Relaxed crystal structures

LiPN2 (I-42d), relaxed in r2SCAN+rVV10:
{"group": "I-42d", "cell": {"a": 4.516, "c": 7.237}, "sites": [["P", "4a", 0, 0, 0], ["Li", "4b", 0, 0, 0.5], ["N", "8d", 0.17, 0.25, 0.125]]}

SiBCP (R3m), relaxed in r2SCAN+rVV10:
{"group": "R3m", "cell": {"a": 3.145, "c": 15.696}, "sites": [["Si", "3a", 0, 0, 0], ["P", "3a", 0, 0, 0.1448], ["B", "3a", 0, 0, 0.5235], ["C", "3a", 0, 0, 0.6303]]}

AlBPN (R3m), relaxed in r2SCAN+rVV10:
{"group": "R3m", "cell": {"a": 3.16, "c": 15.883}, "sites": [["Al", "3a", 0, 0, 0], ["P", "3a", 0, 0, 0.1502], ["B", "3a", 0, 0, 0.5301], ["N", "3a", 0, 0, 0.6308]]}

SiBCP (Pmn21), relaxed in r2SCAN+rVV10:
{"group": "Pmn2_1", "cell": {"a": 3.142, "b": 12.615, "c": 4.458}, "sites": [["B", "2a", 0, 0.0601, 0], ["P", "2a", 0, 0.9325, 0.7526], ["B", "2a", 0, 0.799, -0.0074], ["P", "2a", 0, 0.1861, 0.7497], ["Si", "2a", 0, 0.3239, 0.0675], ["C", "2a", 0, 0.6844, 0.8057], ["Si", "2a", 0, 0.5629, 0.0585], ["C", "2a", 0, 0.4415, 0.8051]]}

SiBCP (Pmm2), relaxed in r2SCAN+rVV10:
{"group": "Pmm2", "cell": {"a": 3.139, "b": 22.045, "c": 4.45}, "sites": [["B", "1a", 0, 0, 0], ["P", "1c", 0.5, 0, 0.2524], ["B", "2h", 0.5, 0.0736, 0.5008], ["P", "2g", 0, 0.0725, 0.7531], ["B", "2g", 0, 0.1447, 0.0001], ["P", "2h", 0.5, 0.1475, 0.2533], ["B", "2h", 0.5, 0.2245, 0.4941], ["P", "2g", 0, 0.2165, 0.751], ["Si", "2g", 0, 0.2949, 0.0688], ["C", "2h", 0.5, 0.2903, 0.3069], ["Si", "2h", 0.5, 0.3603, 0.5596], ["C", "2g", 0, 0.3619, 0.8063], ["Si", "2g", 0, 0.4309, 0.0585], ["C", "2h", 0.5, 0.4302, 0.3067], ["Si", "1d", 0.5, 0.5, 0.5585], ["C", "1b", 0, 0.5, 0.8065]]}

SiB5CP5 (P3m1), relaxed in r2SCAN+rVV10:
{"group": "P3m1", "cell": {"a": 3.184, "c": 15.694}, "sites": [["Si", "1a", 0, 0, 0], ["P", "1a", 0, 0, 0.146], ["B", "1b", "1/3", "2/3", 0.1877], ["P", "1b", "1/3", "2/3", 0.3129], ["B", "1c", "2/3", "1/3", 0.3546], ["P", "1c", "2/3", "1/3", 0.4797], ["B", "1a", 0, 0, 0.5215], ["P", "1a", 0, 0, 0.6465], ["B", "1b", "1/3", "2/3", 0.6883], ["P", "1b", "1/3", "2/3", 0.813], ["B", "1c", "2/3", "1/3", 0.8578], ["C", "1c", "2/3", "1/3", 0.9656]]}

Si5B11C5P11 (Pmm2), relaxed in r2SCAN+rVV10:
{"group": "Pmm2", "cell": {"a": 3.161, "b": 25.33, "c": 4.475}, "sites": [["B", "1a", 0, 0, 0], ["P", "1c", 0.5, 0, 0.2515], ["B", "2h", 0.5, 0.0634, 0.4997], ["P", "2g", 0, 0.0635, 0.7512], ["B", "2g", 0, 0.1271, 0.0001], ["P", "2h", 0.5, 0.1267, 0.2515], ["B", "2h", 0.5, 0.19, 0.4992], ["P", "2g", 0, 0.1906, 0.7508], ["B", "2g", 0, 0.2545, 0.0004], ["P", "2h", 0.5, 0.2533, 0.2524], ["B", "2h", 0.5, 0.3167, 0.4952], ["P", "2g", 0, 0.3176, 0.7455], ["C", "2g", 0, 0.3793, 0.9706], ["Si", "2h", 0.5, 0.3792, 0.2213], ["C", "2h", 0.5, 0.4401, 0.4686], ["Si", "2g", 0, 0.4396, 0.7144], ["C", "1b", 0, 0.5, 0.9692], ["Si", "1d", 0.5, 0.5, 0.2163]]}

SiB6CP6 (R3m), relaxed in r2SCAN+rVV10:
{"group": "R3m", "cell": {"a": 3.185, "c": 54.733}, "sites": [["C", "3a", 0, 0, 0], ["P", "3a", 0, 0, 0.0335], ["B", "3a", 0, 0, 0.7121], ["P", "3a", 0, 0, 0.7479], ["B", "3a", 0, 0, 0.4266], ["P", "3a", 0, 0, 0.4624], ["B", "3a", 0, 0, 0.1411], ["P", "3a", 0, 0, 0.1769], ["B", "3a", 0, 0, 0.8556], ["P", "3a", 0, 0, 0.8914], ["B", "3a", 0, 0, 0.57], ["P", "3a", 0, 0, 0.6059], ["B", "3a", 0, 0, 0.2845], ["Si", "3a", 0, 0, 0.3211]]}

Si2B7C2P7 (P3m1), relaxed in r2SCAN+rVV10:
{"group": "P3m1", "cell": {"a": 3.175, "c": 23.367}, "sites": [["C", "1a", 0, 0, 0], ["P", "1a", 0, 0, 0.0784], ["B", "1b", "1/3", "2/3", 0.1065], ["P", "1b", "1/3", "2/3", 0.1905], ["B", "1c", "2/3", "1/3", 0.2185], ["P", "1c", "2/3", "1/3", 0.3025], ["B", "1a", 0, 0, 0.3306], ["P", "1a", 0, 0, 0.4146], ["B", "1b", "1/3", "2/3", 0.4426], ["P", "1b", "1/3", "2/3", 0.5267], ["B", "1c", "2/3", "1/3", 0.5547], ["P", "1c", "2/3", "1/3", 0.6387], ["B", "1a", 0, 0, 0.6668], ["P", "1a", 0, 0, 0.7508], ["B", "1b", "1/3", "2/3", 0.7786], ["Si", "1b", "1/3", "2/3", 0.8645], ["C", "1c", "2/3", "1/3", 0.893], ["Si", "1c", "2/3", "1/3", 0.9717]]}

SiB4CP4 (Cm), relaxed in r2SCAN+rVV10:
{"group": "Cm", "cell": {"a": 13.856, "b": 3.177, "c": 21.105, "beta": 101.99}, "sites": [["C", "2a", 0, 0, 0], ["Si", "2a", 0.4248, 0, 0.0122], ["C", "2a", 0.6977, 0, 0.047], ["Si", "2a", 0.1244, 0, 0.0603], ["C", "2a", 0.3985, 0, 0.0956], ["Si", "2a", 0.8242, 0, 0.1078], ["C", "2a", 0.0957, 0, 0.1444], ["Si", "2a", 0.5201, 0, 0.1575], ["B", "2a", 0.7895, 0, 0.1955], ["P", "2a", 0.2138, 0, 0.207], ["B", "2a", 0.49, 0, 0.2465], ["P", "2a", 0.9146, 0, 0.2589], ["B", "2a", 0.188, 0, 0.2954], ["P", "2a", 0.6137, 0, 0.3094], ["B", "2a", 0.8897, 0, 0.3468], ["P", "2a", 0.3142, 0, 0.3588], ["B", "2a", 0.5901, 0, 0.3977], ["P", "2a", 0.0146, 0, 0.41], ["B", "2a", 0.2897, 0, 0.4473], ["P", "2a", 0.7149, 0, 0.4605], ["B", "2a", -0.0098, 0, 0.4981], ["P", "2a", 0.4149, 0, 0.5105], ["B", "2a", 0.6906, 0, 0.5487], ["P", "2a", 0.1152, 0, 0.5611], ["B", "2a", 0.3905, 0, 0.5989], ["P", "2a", 0.8156, 0, 0.6118], ["B", "2a", 0.0908, 0, 0.6491], ["P", "2a", 0.5157, 0, 0.6619], ["B", "2a", 0.7912, 0, 0.7001], ["P", "2a", 0.2156, 0, 0.7122], ["B", "2a", 0.4914, 0, 0.7502], ["P", "2a", 0.9167, 0, 0.7633], ["B", "2a", 0.1913, 0, 0.8001], ["P", "2a", 0.6163, 0, 0.8133], ["B", "2a", 0.8921, 0, 0.8518], ["P", "2a", 0.3159, 0, 0.863], ["B", "2a", 0.5925, 0, 0.9022], ["P", "2a", 0.0177, 0, 0.9153], ["B", "2a", 0.2934, 0, 0.9503], ["P", "2a", 0.7193, 0, 0.9635]]}

SiB6CP6 (R3m), relaxed in r2SCAN+rVV10:
{"group": "R3m", "cell": {"a": 3.185, "c": 109.562}, "sites": [["Si", "3a", 0, 0, 0], ["P", "3a", 0, 0, 0.0209], ["B", "3a", 0, 0, 0.3602], ["P", "3a", 0, 0, 0.3781], ["B", "3a", 0, 0, 0.7175], ["P", "3a", 0, 0, 0.7354], ["B", "3a", 0, 0, 0.0747], ["P", "3a", 0, 0, 0.0926], ["B", "3a", 0, 0, 0.4319], ["P", "3a", 0, 0, 0.4498], ["B", "3a", 0, 0, 0.7892], ["P", "3a", 0, 0, 0.8071], ["B", "3a", 0, 0, 0.1464], ["P", "3a", 0, 0, 0.1643], ["B", "3a", 0, 0, 0.5036], ["P", "3a", 0, 0, 0.5215], ["B", "3a", 0, 0, 0.8608], ["P", "3a", 0, 0, 0.8788], ["B", "3a", 0, 0, 0.2181], ["P", "3a", 0, 0, 0.236], ["B", "3a", 0, 0, 0.5753], ["P", "3a", 0, 0, 0.5932], ["B", "3a", 0, 0, 0.9325], ["P", "3a", 0, 0, 0.9504], ["B", "3a", 0, 0, 0.2902], ["C", "3a", 0, 0, 0.3056], ["Si", "3a", 0, 0, 0.6439], ["C", "3a", 0, 0, 0.6618]]}
